Relaxed crystal structures

LaAg(CO3)2 (C2/c), relaxed in HSE06:
{"group": "C2/c", "cell": {"a": 10, "b": 8.784, "c": 7.652, "beta": 122.58}, "sites": [["Ag", "4e", 0, 0.0692, 0.25], ["La", "4e", 0, 0.5963, 0.25], ["C", "8f", 0.2461, 0.3734, 0.289], ["O", "8f", 0.1042, 0.3874, 0.1274], ["O", "8f", 0.1506, 0.2045, 0.7161], ["O", "8f", 0.2264, 0.0533, 0.5495]]}

Ag2ZrTeO6 (R-3), relaxed in HSE06:
{"group": "R-3", "cell": {"a": 5.547, "c": 13.811}, "sites": [["Ag", "6c", 0, 0, 0.2498], ["Zr", "3a", 0, 0, 0], ["Te", "3b", 0, 0, 0.5], ["O", "18f", 0.0158, 0.4429, 0.2465]]}

Ag2ZrTeO6 (R3), relaxed in HSE06:
{"group": "R3", "cell": {"a": 5.464, "c": 16.482}, "sites": [["Ag", "3a", 0, 0, 0.364], ["Ag", "3a", 0, 0, 0.6334], ["Zr", "3a", 0, 0, 0.1592], ["Te", "3a", 0, 0, 0.8391], ["O", "9b", 0.3473, 0.0676, 0.2346], ["O", "9b", 0.6997, 0.9681, 0.7689]]}
